Relaxed point defects in RbK2TbV2O8 (P-3m1)

Each is one defect in a periodic cell, named by the atoms that it adds and removes. Nearby atoms may have rearranged, and its site needn't be the most stable one. Unless it was free, the lattice is the bulk crystal's, which may come from another functional.

One O vacancy (K8O31Rb4Tb4V8, charge +2), loosely relaxed in r2SCAN:
55
Lattice="-5.9538 0 7.6366 -5.9538 0 -7.6366 0 -10.3124 0" pbc="T T T"
O -5.952 -3.715 -7.361
V -5.953 -3.501 -5.712
K -5.951 -6.896 -5.281
O -5.951 -1.799 -5.341
O -7.353 -4.26 -5.02
O -4.556 -4.264 -5.017
Tb -5.952 -10.289 -4.163
Tb -8.948 -5.132 -3.701
Tb -2.958 -5.132 -3.702
O -7.531 -0.84 -2.809
O -4.371 -0.838 -2.809
O -5.954 -8.438 -2.576
K -9.025 -8.643 -2.301
K -2.881 -8.643 -2.304
O -8.797 -3.367 -2.347
K -5.952 -3.4 -2.31
O -3.107 -3.366 -2.346
O -7.291 -6.137 -2.201
O -4.617 -6.136 -2.201
V -8.839 -1.665 -1.986
V -3.064 -1.665 -1.984
V -5.954 -7.002 -1.716
O -8.688 -1.415 -0.348
O -3.214 -1.413 -0.347
Rb -5.953 -0.17 -0.087
Rb -9.11 -5.089 0.117
Rb -2.792 -5.094 0.116
O -8.2 -8.091 0.256
O -3.696 -8.093 0.253
O -5.95 -3.91 0.288
V -8.798 -8.483 1.813
V -3.105 -8.483 1.812
V -5.953 -3.551 1.919
O -1.6 -9.35 2.024
O -10.304 -9.349 2.021
O -5.952 -1.85 2.287
K -8.92 -1.677 2.266
K -2.985 -1.678 2.266
K -5.952 -6.91 2.524
O -7.569 -9.413 2.58
O -4.338 -9.411 2.577
O -7.365 -4.265 2.646
O -8.987 -7.011 2.71
O -2.917 -7.01 2.708
O -4.546 -4.269 2.651
Tb -5.951 -0.089 3.771
O -5.952 -8.528 5.08
O -7.51 -1.016 5.091
O -4.393 -1.014 5.091
O -7.376 -6.086 5.253
O -4.528 -6.087 5.255
K -5.951 -3.46 5.308
V -5.952 -6.937 5.794
O -5.953 -7.081 7.444
Rb -5.953 -0.117 7.466

One O vacancy (K8O31Rb4Tb4V8, charge +1, atomic moments summing to 0.7 μB), loosely relaxed in r2SCAN:
55
Lattice="-5.9538 0 7.6366 -5.9538 0 -7.6366 0 -10.3124 0" pbc="T T T"
O -5.952 -3.736 -7.374
V -5.953 -3.483 -5.729
O -7.507 -9.387 -5.369
O -4.397 -9.387 -5.37
O -5.952 -1.787 -5.359
K -5.953 -6.895 -5.286
O -7.357 -4.221 -5.019
O -4.549 -4.222 -5.019
Tb -5.952 -0.016 -4.009
Tb -8.948 -5.13 -3.724
Tb -2.957 -5.129 -3.724
O -7.527 -0.939 -2.702
O -4.377 -0.939 -2.702
O -5.952 -8.526 -2.536
K -8.974 -8.623 -2.385
K -2.93 -8.623 -2.385
O -7.377 -6.058 -2.3
O -4.526 -6.058 -2.298
O -8.93 -3.368 -2.331
K -5.952 -3.424 -2.348
O -2.974 -3.368 -2.331
V -5.952 -6.919 -1.949
V -8.897 -1.681 -1.92
V -3.007 -1.681 -1.92
O -8.777 -1.468 -0.275
O -3.128 -1.468 -0.274
Rb -5.952 -0.169 -0.077
Rb -9.111 -5.156 0.09
Rb -2.794 -5.157 0.091
O -8.67 -8.28 0.215
O -3.233 -8.28 0.215
O -5.952 -3.724 0.247
V -8.89 -8.533 1.851
V -3.015 -8.532 1.851
V -5.953 -3.503 1.896
O -5.952 -1.824 2.349
K -8.931 -1.695 2.325
K -2.974 -1.695 2.325
O -7.527 -9.404 2.478
O -4.378 -9.404 2.477
K -5.953 -6.901 2.469
O -8.954 -6.984 2.644
O -2.952 -6.984 2.644
O -7.362 -4.258 2.582
O -4.547 -4.26 2.585
Tb -5.952 -0.046 3.759
O -5.952 -8.503 5.056
O -7.509 -0.942 5.111
O -4.395 -0.941 5.111
O -7.36 -6.069 5.225
O -4.542 -6.071 5.227
K -5.952 -3.428 5.297
V -5.952 -6.92 5.78
O -5.954 -7.066 7.435
Rb -5.953 -10.263 7.528

One K vacancy (K7O32Rb4Tb4V8, charge -1), loosely relaxed in r2SCAN:
55
Lattice="-5.9538 0 7.6366 -5.9538 0 -7.6366 0 -10.3124 0" pbc="T T T"
Rb -5.952 -10.017 -7.62
O -5.949 -3.569 -7.425
V -5.954 -3.399 -5.767
O -5.955 -1.724 -5.295
O -7.607 -9.463 -5.1
O -4.3 -9.464 -5.101
O -7.388 -4.111 -5.09
O -4.524 -4.109 -5.081
Tb -5.954 -10.273 -3.855
Tb -8.871 -5.179 -3.814
Tb -3.036 -5.177 -3.813
O -8.983 -3.352 -2.46
O -2.924 -3.351 -2.458
O -7.5 -0.962 -2.521
O -4.412 -0.963 -2.519
K -8.902 -8.583 -2.422
K -3 -8.587 -2.423
O -5.952 -8.54 -2.433
O -7.384 -6.071 -2.391
O -4.524 -6.068 -2.394
K -5.953 -3.479 -2.38
V -8.931 -1.715 -1.88
V -2.979 -1.713 -1.88
V -5.952 -6.9 -1.844
O -5.951 -6.95 -0.184
O -8.903 -1.667 -0.22
O -3.003 -1.663 -0.219
Rb -5.951 -0.089 -0.029
Rb -9.141 -5.266 0.052
Rb -2.763 -5.276 0.05
O -9.042 -8.524 0.198
O -2.865 -8.524 0.199
O -5.955 -3.416 0.22
V -8.92 -8.589 1.859
V -2.988 -8.59 1.86
V -5.955 -3.479 1.879
O -7.484 -9.441 2.361
O -4.425 -9.442 2.36
K -5.953 -6.871 2.408
K -8.932 -1.724 2.393
K -2.975 -1.723 2.393
O -8.822 -6.996 2.539
O -3.086 -6.996 2.536
O -7.371 -4.287 2.486
O -4.541 -4.29 2.489
O -5.953 -1.86 2.528
Tb -5.954 -10.309 3.777
O -5.955 -8.476 5.069
O -7.365 -6.025 5.15
O -7.545 -0.861 5.127
O -4.369 -0.866 5.132
O -4.536 -6.03 5.153
K -5.953 -3.42 5.222
V -5.953 -6.856 5.73
O -5.956 -6.907 7.381

One Tb vacancy (K8O32Rb4Tb3V8, charge -3), relaxed in r2SCAN:
55
Lattice="-5.9538 0 7.6366 -5.9538 0 -7.6366 0 -10.3124 0" pbc="T T T"
O -5.949 -3.879 -7.552
Rb -5.951 -0.001 -7.587
V -5.954 -3.612 -5.897
O -7.615 -9.326 -5.486
O -4.291 -9.329 -5.47
O -5.956 -1.976 -5.501
O -7.382 -4.319 -5.155
K -5.956 -7.186 -5.104
O -4.528 -4.314 -5.148
Tb -2.982 -5.159 -3.817
K -8.608 -8.759 -2.581
K -3.316 -8.767 -2.58
O -7.381 -5.995 -2.488
O -4.526 -6.004 -2.484
O -9.012 -3.362 -2.477
O -2.896 -3.364 -2.474
K -5.96 -3.128 -2.533
O -7.621 -0.982 -2.166
O -5.962 -8.34 -2.136
O -4.298 -0.991 -2.149
V -5.957 -6.703 -1.74
V -9.043 -1.769 -1.727
V -2.868 -1.771 -1.724
O -5.959 -6.436 -0.085
O -9.211 -1.874 -0.06
O -2.683 -1.877 -0.059
Rb -8.931 -5.153 0
Rb -2.978 -5.161 -0.001
Rb -5.964 -0.001 -0.049
O -8.654 -8.445 0.059
O -3.272 -8.435 0.06
O -5.96 -3.299 0.179
V -8.823 -8.544 1.726
V -3.09 -8.545 1.725
V -5.957 -3.412 1.842
O -7.492 -9.431 2.45
O -4.561 -4.257 2.449
O -4.41 -9.442 2.454
O -3.062 -6.953 2.478
O -8.853 -6.949 2.47
K -5.956 -6.853 2.464
O -7.351 -4.258 2.452
O -5.959 -1.829 2.541
K -9.262 -1.554 2.581
K -2.645 -1.55 2.581
Tb -2.976 -5.155 3.817
Tb -5.957 -0.002 3.818
O -5.95 -8.485 5.094
O -7.349 -6.059 5.185
O -4.558 -6.056 5.188
K -5.957 -3.462 5.172
O -7.504 -0.873 5.18
O -4.42 -0.881 5.189
V -5.953 -6.903 5.795
O -5.957 -7.017 7.457

One V vacancy (K8O32Rb4Tb4V7, charge -5), loosely relaxed in r2SCAN:
55
Lattice="-5.9538 0 7.6366 -5.9538 0 -7.6366 0 -10.3124 0" pbc="T T T"
O -5.954 -3.781 -7.552
V -5.954 -3.477 -5.915
O -5.956 -1.774 -5.639
O -7.55 -9.482 -5.258
O -4.359 -9.482 -5.261
O -7.383 -4.111 -5.143
O -4.522 -4.108 -5.145
K -5.954 -6.873 -4.525
Tb -5.954 -0.11 -3.895
Tb -8.935 -5.147 -3.788
Tb -2.97 -5.145 -3.79
O -5.956 -8.826 -2.715
O -7.584 -1.123 -2.709
O -4.321 -1.12 -2.708
O -7.508 -5.864 -2.629
O -4.4 -5.86 -2.629
O -9.224 -3.303 -2.467
O -2.682 -3.301 -2.471
K -8.459 -8.306 -2.361
K -3.455 -8.301 -2.356
K -5.955 -3.769 -2.448
V -8.989 -1.703 -1.893
V -2.916 -1.702 -1.894
O -8.829 -1.638 -0.233
O -3.075 -1.64 -0.234
Rb -5.952 -9.665 -0.052
Rb -8.18 -5.61 -0.016
Rb -3.707 -5.602 -0.015
O -5.95 -3.318 0.119
O -8.945 -8.585 0.174
O -2.954 -8.588 0.173
O -5.941 -7.066 0.469
V -8.911 -8.625 1.842
V -2.996 -8.624 1.842
V -5.952 -3.331 1.789
K -8.947 -1.747 2.348
K -2.958 -1.747 2.349
O -7.34 -4.141 2.398
O -4.562 -4.138 2.401
O -7.562 -9.528 2.472
O -4.346 -9.529 2.47
O -5.955 -1.735 2.508
O -8.906 -7.044 2.555
O -3.001 -7.044 2.555
K -5.954 -6.757 2.787
Tb -5.953 -10.245 3.824
O -5.953 -8.437 5.126
K -5.953 -3.482 5.186
O -7.474 -0.789 5.239
O -4.431 -0.79 5.238
O -7.337 -6.022 5.301
O -4.573 -6.022 5.299
V -5.954 -6.871 5.906
Rb -5.958 -10.04 7.603
O -5.953 -7.077 7.561

One V vacancy (K8O32Rb4Tb4V7, charge -4, atomic moments summing to 0.8 μB), loosely relaxed in r2SCAN:
55
Lattice="-5.9538 0 7.6366 -5.9538 0 -7.6366 0 -10.3124 0" pbc="T T T"
O -5.954 -3.81 -7.518
V -5.953 -3.46 -5.888
O -5.953 -1.75 -5.66
O -7.56 -9.434 -5.174
O -4.348 -9.434 -5.177
O -7.386 -4.08 -5.11
O -4.52 -4.081 -5.112
K -5.953 -6.938 -4.376
Tb -5.953 -0.132 -3.865
Tb -8.915 -5.125 -3.773
Tb -2.991 -5.125 -3.772
O -7.584 -1.227 -2.779
O -4.316 -1.221 -2.78
O -5.953 -8.932 -2.576
O -7.563 -5.913 -2.572
O -4.344 -5.911 -2.57
K -5.953 -3.865 -2.365
O -2.663 -3.365 -2.35
K -8.474 -8.347 -2.339
K -3.433 -8.344 -2.337
O -9.241 -3.367 -2.347
V -8.974 -1.729 -1.895
V -2.929 -1.728 -1.894
O -8.776 -1.551 -0.246
O -3.13 -1.554 -0.245
Rb -5.956 -9.982 -0.05
Rb -8.617 -5.431 -0.049
Rb -3.288 -5.429 -0.047
O -5.955 -3.205 0.139
O -8.992 -8.56 0.199
O -2.91 -8.562 0.198
O -5.95 -6.927 0.26
V -5.953 -3.359 1.796
V -8.92 -8.592 1.865
V -2.987 -8.593 1.864
O -7.347 -4.21 2.349
O -4.556 -4.206 2.348
K -8.941 -1.729 2.332
K -2.966 -1.728 2.332
O -7.507 -9.446 2.424
O -4.402 -9.446 2.421
O -8.861 -6.989 2.514
O -3.047 -6.99 2.513
K -5.953 -6.807 2.639
O -5.955 -1.789 2.574
Tb -5.952 -10.267 3.832
O -5.951 -8.448 5.09
O -7.321 -6.021 5.214
O -4.586 -6.02 5.213
K -5.952 -3.468 5.204
O -7.494 -0.82 5.202
O -4.406 -0.82 5.197
V -5.952 -6.87 5.835
O -5.952 -7.028 7.494
Rb -5.954 -9.985 7.61

One interstitial O atom (K8O33Rb4Tb4V8, charge -2), loosely relaxed in r2SCAN:
57
Lattice="-5.9538 0 7.6366 -5.9538 0 -7.6366 0 -10.3124 0" pbc="T T T"
O -6.081 -3.278 -7.432
V -5.952 -3.38 -5.774
K -5.752 -7.074 -5.453
O -4.449 -4.104 -5.314
O -7.279 -4.288 -5.1
O -6 -1.797 -5.064
O -7.499 -9.391 -5.035
O -4.241 -9.4 -4.773
Tb -8.884 -5.226 -3.828
Tb -5.822 -10.225 -3.742
O -4.667 -6.09 -2.924
O -8.91 -3.345 -2.568
K -2.951 -8.611 -2.544
O -7.411 -6.097 -2.368
O -2.972 -3.452 -2.438
K -5.951 -3.424 -2.417
O -4.393 -1.043 -2.352
O -7.51 -0.906 -2.348
O -5.891 -8.514 -2.236
K -8.874 -8.627 -1.887
V -5.878 -6.811 -1.911
V -2.959 -1.833 -1.79
V -8.928 -1.748 -1.834
O -5.449 -6.411 -0.356
O -0.281 -6.504 -0.308
O -8.968 -1.905 -0.172
O -2.921 -1.846 -0.121
Rb -2.865 -5.094 -0.005
Rb -8.896 -5.012 -0.046
Rb -5.765 -0.112 0.09
Rb -0.199 -0.149 0.059
O -5.841 -3.251 0.203
O -2.912 -8.785 0.261
O -10.083 -8.629 0.44
O -7.573 -8.291 0.43
V -8.825 -8.48 1.584
V -2.944 -8.623 1.921
V -5.867 -3.392 1.861
K -5.995 -6.932 2.162
O -8.921 -6.859 2.302
O -2.946 -6.946 2.383
O -7.321 -4.176 2.385
K -8.944 -1.535 2.439
O -4.489 -4.278 2.461
K -2.94 -1.687 2.53
O -4.372 -9.38 2.556
O -5.821 -1.82 2.592
O -7.594 -9.498 2.673
Tb -8.918 -5.146 3.65
Tb -6.021 -10.244 3.859
O -7.311 -6.088 4.871
O -4.51 -6.082 5.163
K -5.924 -3.425 5.209
O -7.512 -1.024 5.215
O -4.378 -0.914 5.225
O -5.992 -8.516 5.33
V -5.989 -6.824 5.719

One interstitial O atom (K8O33Rb4Tb4V8, charge -1, atomic moments summing to 0.9 μB), loosely relaxed in r2SCAN:
57
Lattice="-5.9538 0 7.6366 -5.9538 0 -7.6366 0 -10.3124 0" pbc="T T T"
O -6.073 -3.278 -7.43
V -5.946 -3.394 -5.775
K -5.782 -7 -5.425
O -4.443 -4.124 -5.314
O -7.508 -9.392 -5.067
O -7.27 -4.309 -5.112
O -6.006 -1.808 -5.065
O -4.257 -9.409 -4.927
Tb -5.901 -10.255 -3.761
Tb -8.884 -5.217 -3.834
O -4.651 -6.083 -2.908
O -8.896 -3.341 -2.556
K -2.966 -8.597 -2.466
O -2.98 -3.43 -2.456
O -4.362 -0.976 -2.456
O -7.409 -6.11 -2.387
K -5.937 -3.442 -2.416
O -7.49 -0.902 -2.403
O -5.886 -8.524 -2.31
K -8.951 -8.635 -1.916
V -5.881 -6.824 -1.935
V -2.964 -1.801 -1.843
V -8.896 -1.747 -1.838
O -5.489 -6.488 -0.358
O -8.878 -1.886 -0.18
O -2.978 -1.791 -0.176
Rb -2.881 -5.102 -0.017
Rb -8.857 -4.973 -0.046
Rb -0.294 -0.215 0.053
Rb -5.723 -0.112 0.051
O -5.841 -3.249 0.206
O -2.958 -8.773 0.255
O -7.7 -8.375 0.381
O -10.168 -8.776 0.659
V -8.737 -8.493 1.71
V -2.96 -8.611 1.913
V -5.87 -3.366 1.865
K -5.953 -6.877 2.181
O -8.854 -6.867 2.323
O -2.95 -6.938 2.375
O -7.315 -4.165 2.397
K -8.917 -1.57 2.419
O -4.488 -4.239 2.472
K -2.948 -1.711 2.489
O -4.385 -9.361 2.569
O -5.85 -1.778 2.574
O -7.609 -9.406 2.801
Tb -8.902 -5.121 3.676
Tb -5.958 -10.253 3.911
O -7.325 -6.115 4.896
O -4.509 -6.085 5.149
K -5.911 -3.439 5.219
O -7.487 -1.024 5.201
O -4.36 -0.91 5.25
O -5.939 -8.53 5.38
V -5.978 -6.825 5.728
O -6.181 -6.5 7.341

One interstitial Rb atom (K8O32Rb5Tb4V8, charge +1), loosely relaxed in r2SCAN:
57
Lattice="-5.9538 0 7.6366 -5.9538 0 -7.6366 0 -10.3124 0" pbc="T T T"
O -6.033 -3.339 -7.353
V -5.939 -3.527 -5.7
O -4.504 -9.4 -5.399
K -6.004 -6.903 -5.243
O -4.543 -4.439 -5.239
O -7.37 -4.332 -5.15
O -7.742 -9.504 -4.883
O -5.887 -1.96 -4.933
Tb -5.906 -10.287 -3.82
Tb -8.929 -5.156 -3.789
Tb -2.978 -5.155 -3.782
O -3.021 -3.202 -2.742
O -5.864 -8.416 -2.571
O -4.24 -0.669 -2.574
K -8.677 -8.461 -2.458
O -8.871 -3.311 -2.501
O -7.341 -6.037 -2.441
O -4.522 -5.926 -2.365
O -7.336 -0.923 -2.362
K -2.947 -8.501 -2.264
K -5.934 -3.422 -2.338
V -8.826 -1.679 -1.912
V -3.01 -1.685 -1.932
V -5.903 -6.826 -1.844
Rb -10.739 -9.585 -0.488
O -3.314 -1.944 -0.305
O -9.028 -1.582 -0.264
O -5.896 -6.926 -0.19
Rb -8.849 -5.258 0.023
Rb -3.053 -5.049 0.04
Rb -5.949 -0.009 0.028
O -2.876 -8.737 0.325
O -6.022 -3.388 0.262
O -8.584 -8.35 0.385
Rb -1.145 -0.718 0.539
V -6.006 -3.49 1.916
V -8.905 -8.625 2.006
V -3.085 -8.635 1.971
K -8.959 -1.817 2.328
O -4.575 -9.395 2.415
K -5.976 -6.894 2.405
O -7.389 -4.388 2.439
O -4.566 -4.283 2.5
K -3.226 -1.853 2.513
O -3.047 -7.002 2.559
O -6.041 -1.899 2.638
O -7.682 -9.647 2.65
O -8.905 -7.118 2.83
Tb -6.001 -0.026 3.879
O -4.169 -0.808 4.947
O -6.012 -8.353 4.987
O -4.531 -5.977 5.218
O -7.359 -5.874 5.305
K -5.902 -3.41 5.302
O -7.414 -0.915 5.45
V -5.962 -6.787 5.759
O -5.872 -6.984 7.411

One interstitial K atom (K9O32Rb4Tb4V8, charge +1), loosely relaxed in r2SCAN:
57
Lattice="-5.9538 0 7.6366 -5.9538 0 -7.6366 0 -10.3124 0" pbc="T T T"
O -6.103 -3.295 -7.369
V -5.965 -3.486 -5.719
O -4.488 -9.376 -5.342
K -5.983 -6.88 -5.235
O -4.528 -4.336 -5.247
O -7.355 -4.336 -5.142
O -5.969 -1.901 -4.988
O -7.716 -9.539 -4.925
Tb -5.912 -10.286 -3.8
Tb -8.931 -5.166 -3.8
Tb -2.978 -5.142 -3.794
O -2.923 -3.209 -2.696
O -4.21 -0.72 -2.615
O -5.875 -8.43 -2.53
O -8.862 -3.301 -2.526
K -8.727 -8.494 -2.435
O -7.361 -6.05 -2.441
O -4.542 -5.933 -2.411
K -2.949 -8.5 -2.286
K -5.932 -3.414 -2.343
O -7.334 -0.92 -2.329
V -8.828 -1.682 -1.896
V -2.972 -1.681 -1.903
V -5.917 -6.824 -1.845
Rb -10.896 -9.693 -0.395
O -3.325 -1.922 -0.283
O -5.898 -6.879 -0.188
O -9.047 -1.628 -0.249
Rb -8.846 -5.262 0.023
Rb -3.041 -5.037 0.021
Rb -5.931 -0.028 0.042
O -2.868 -8.792 0.303
O -8.65 -8.425 0.335
O -6.028 -3.358 0.262
K -1.271 -0.77 0.57
V -6 -3.483 1.914
V -3.059 -8.652 1.951
V -8.902 -8.613 1.98
K -8.963 -1.796 2.346
O -4.55 -9.396 2.429
K -5.962 -6.894 2.412
O -7.373 -4.39 2.441
O -3.008 -7.015 2.531
O -4.553 -4.277 2.48
K -3.214 -1.853 2.543
O -7.656 -9.6 2.647
O -8.895 -7.066 2.735
O -6.046 -1.901 2.661
Tb -5.994 -0.022 3.891
O -5.97 -8.368 5.014
O -4.166 -0.794 4.974
O -4.549 -5.957 5.2
O -7.379 -5.928 5.288
K -5.903 -3.411 5.297
O -7.385 -0.874 5.53
V -5.956 -6.793 5.764
O -5.858 -6.969 7.418

One interstitial Tb atom (K8O32Rb4Tb5V8, charge +3), loosely relaxed in r2SCAN:
57
Lattice="-5.9538 0 7.6366 -5.9538 0 -7.6366 0 -10.3124 0" pbc="T T T"
V -6.059 -3.353 -5.787
O -4.493 -9.434 -5.315
K -5.926 -6.81 -5.283
O -7.365 -4.33 -5.275
O -4.573 -4.066 -5.3
O -7.68 -9.783 -5.078
O -6.296 -1.752 -5.115
Tb -5.889 -10.274 -3.71
O -5.877 -8.414 -2.577
O -8.842 -3.333 -2.58
O -2.786 -3.183 -2.588
O -4.168 -0.793 -2.551
O -7.376 -6.051 -2.468
O -4.574 -5.868 -2.537
K -8.717 -8.496 -2.413
K -2.944 -8.427 -2.254
K -5.98 -3.442 -2.296
O -7.344 -0.924 -2.311
V -5.903 -6.792 -1.915
V -8.823 -1.729 -1.883
V -2.918 -1.682 -1.812
Rb -10.848 -9.675 -0.356
O -5.792 -6.815 -0.262
O -9.026 -1.715 -0.238
O -3.123 -1.844 -0.1
Rb -8.866 -5.288 -0.031
Rb -3.132 -5.068 -0.025
Rb -6.084 -0.058 0.122
O -0.33 -2.874 0.219
O -2.717 -9.195 0.264
O -5.887 -3.181 0.299
O -8.594 -8.516 0.399
Tb -1.366 -0.801 0.582
V -3.011 -8.788 1.9
V -6.01 -3.468 1.927
V -8.922 -8.617 2.037
K -5.988 -6.909 2.35
O -7.433 -4.377 2.294
K -8.912 -1.761 2.332
O -4.497 -9.454 2.441
O -2.871 -7.15 2.41
O -4.605 -4.338 2.502
O -9.008 -7.021 2.687
K -3.337 -1.929 2.689
O -7.682 -9.537 2.81
O -6.103 -1.945 2.8
Tb -2.973 -5.211 3.781
Tb -8.915 -5.1 3.774
Tb -5.976 -0.022 3.946
O -4.181 -0.821 5.038
O -5.937 -8.406 5.056
O -4.515 -6.012 5.137
O -7.361 -5.944 5.161
K -5.838 -3.472 5.323
V -5.948 -6.797 5.714
O -7.343 -0.806 5.831
O -5.885 -6.895 7.377

One interstitial Tb atom (K8O32Rb4Tb5V8, charge +2, atomic moments summing to 0.9 μB), loosely relaxed in r2SCAN:
57
Lattice="-5.9538 0 7.6366 -5.9538 0 -7.6366 0 -10.3124 0" pbc="T T T"
V -6.047 -3.354 -5.794
O -4.465 -9.388 -5.302
K -5.921 -6.817 -5.268
O -4.56 -4.082 -5.305
O -7.354 -4.306 -5.216
O -6.241 -1.736 -5.168
O -7.682 -9.766 -5.106
Tb -5.889 -10.273 -3.745
O -5.927 -8.402 -2.598
O -8.85 -3.339 -2.56
O -2.757 -3.243 -2.604
O -4.205 -0.72 -2.595
O -4.593 -5.886 -2.532
K -8.744 -8.512 -2.428
O -7.395 -6.036 -2.436
K -2.957 -8.457 -2.274
K -5.966 -3.431 -2.335
O -7.337 -0.942 -2.326
V -5.926 -6.8 -1.901
V -8.816 -1.735 -1.873
V -2.967 -1.693 -1.869
Rb -10.852 -9.698 -0.319
O -5.804 -6.852 -0.249
O -9.004 -1.721 -0.224
Rb -8.855 -5.264 -0.014
Rb -3.117 -4.958 -0.04
O -3.182 -1.847 -0.046
Rb -5.952 -0.113 0.096
O -0.344 -2.976 0.202
O -2.807 -9.149 0.262
O -5.954 -3.261 0.275
O -8.577 -8.506 0.384
Tb -1.452 -0.831 0.466
V -3.027 -8.778 1.911
V -6.007 -3.477 1.917
V -8.891 -8.597 2.027
O -7.408 -4.388 2.343
O -2.871 -7.135 2.441
K -5.974 -6.921 2.369
K -8.921 -1.749 2.359
O -4.497 -9.441 2.496
O -4.587 -4.327 2.484
O -8.963 -7 2.671
K -3.313 -1.91 2.697
O -7.652 -9.52 2.802
O -6.083 -1.931 2.751
Tb -2.974 -5.212 3.781
Tb -8.921 -5.086 3.804
Tb -6.02 -0.056 4.011
O -5.905 -8.404 5.066
O -4.535 -5.986 5.131
O -4.17 -0.824 5.053
O -7.379 -5.982 5.197
K -5.877 -3.464 5.297
V -5.943 -6.801 5.729
O -7.283 -0.764 5.855
O -5.848 -6.898 7.393

O in place of one Rb atom (K8O33Rb3Tb4V8, charge +1), loosely relaxed in r2SCAN:
56
Lattice="-5.9538 0 7.6366 -5.9538 0 -7.6366 0 -10.3124 0" pbc="T T T"
O -5.897 -3.628 -7.474
O -6.859 -0.504 -6.413
V -6.048 -3.333 -5.878
O -7.277 -9.706 -5.546
O -6.212 -1.459 -5.485
K -5.842 -6.9 -5.362
O -7.405 -4.165 -5.25
O -4.657 -3.86 -5.03
O -4.267 -9.327 -4.907
Tb -5.837 -10.223 -3.636
O -4.548 -6.152 -2.639
O -8.922 -3.375 -2.617
O -7.533 -0.93 -2.643
O -7.344 -5.981 -2.502
O -4.474 -1.058 -2.46
O -6.117 -8.508 -2.38
K -5.963 -3.487 -2.359
O -2.978 -3.439 -2.42
K -2.858 -8.616 -2.305
K -9.054 -8.635 -2.215
V -5.964 -6.828 -1.896
V -8.882 -1.775 -1.924
V -3.017 -1.813 -1.83
O -5.882 -6.656 -0.251
O -0.216 -6.739 -0.265
O -8.694 -1.895 -0.28
O -3.05 -1.825 -0.177
Rb -3.028 -5.212 -0.057
Rb -8.831 -4.997 -0.067
Rb -6.071 -0.131 0.074
O -5.918 -3.329 0.224
O -8.815 -8.814 0.323
O -3.387 -8.559 0.261
V -2.963 -8.735 1.832
V -5.96 -3.426 1.875
V -8.853 -8.565 1.954
O -8.931 -6.857 2.312
K -8.872 -1.593 2.309
K -5.991 -6.864 2.361
O -7.433 -4.18 2.4
K -3.129 -1.833 2.439
O -4.595 -4.357 2.463
O -7.411 -9.274 2.626
O -2.703 -7.209 2.572
O -5.921 -1.827 2.574
O -4.208 -9.536 2.664
Tb -8.942 -5.124 3.745
Tb -2.998 -5.215 3.792
Tb -5.966 -0.033 4.003
O -7.345 -6.045 4.97
O -7.612 -0.959 5.146
O -5.941 -8.459 5.171
O -4.507 -6.056 5.18
K -5.955 -3.414 5.204
O -4.379 -0.969 5.24
V -5.981 -6.822 5.727

O in place of one Rb atom (K8O33Rb3Tb4V8, charge -3), loosely relaxed in r2SCAN:
56
Lattice="-5.9538 0 7.6366 -5.9538 0 -7.6366 0 -10.3124 0" pbc="T T T"
O -6.727 -1.611 -5.901
V -5.974 -3.221 -5.714
O -4.304 -9.387 -5.257
K -6.028 -7.015 -5.281
O -7.608 -9.274 -5.132
O -4.864 -4.723 -5.087
O -7.48 -4.066 -5.118
O -4.894 -2.309 -4.525
Tb -5.891 -0.359 -4.285
Tb -3.196 -5.02 -3.872
Tb -8.883 -5.091 -3.814
O -7.495 -1.08 -2.853
O -5.973 -8.529 -2.619
O -7.337 -6.08 -2.519
O -4.431 -0.714 -2.467
K -8.895 -8.618 -2.44
K -3.026 -8.586 -2.441
K -5.976 -3.537 -2.384
O -3.102 -3.327 -2.376
O -4.485 -6.145 -2.348
O -8.991 -3.39 -2.306
V -8.851 -1.684 -1.986
V -5.955 -6.973 -1.898
V -3.101 -1.643 -1.901
O -8.573 -1.368 -0.381
O -6.022 -7.101 -0.23
O -3.202 -1.593 -0.248
Rb -5.869 -10.203 -0.114
Rb -2.918 -5.147 0.007
Rb -9.253 -5.265 0.078
O -3.102 -8.497 0.189
O -8.875 -8.311 0.176
O -5.863 -3.454 0.248
O -11.522 -3.508 0.307
V -8.861 -8.533 1.827
V -3.049 -8.526 1.855
V -6.014 -3.435 1.905
K -8.681 -1.562 2.147
K -3.181 -1.671 2.322
O -7.449 -9.419 2.35
K -5.993 -6.827 2.401
O -7.516 -4.164 2.385
O -4.452 -9.344 2.5
O -3.061 -6.88 2.458
O -5.974 -1.804 2.509
O -8.811 -6.993 2.618
O -4.687 -4.294 2.616
Tb -5.994 -10.272 3.875
O -6.097 -8.386 5.018
O -4.326 -0.886 5.043
O -7.344 -5.865 5.104
O -7.592 -0.913 5.081
O -4.529 -6.067 5.156
K -6.01 -3.295 5.411
V -6.013 -6.782 5.708
O -6.055 -6.777 7.372
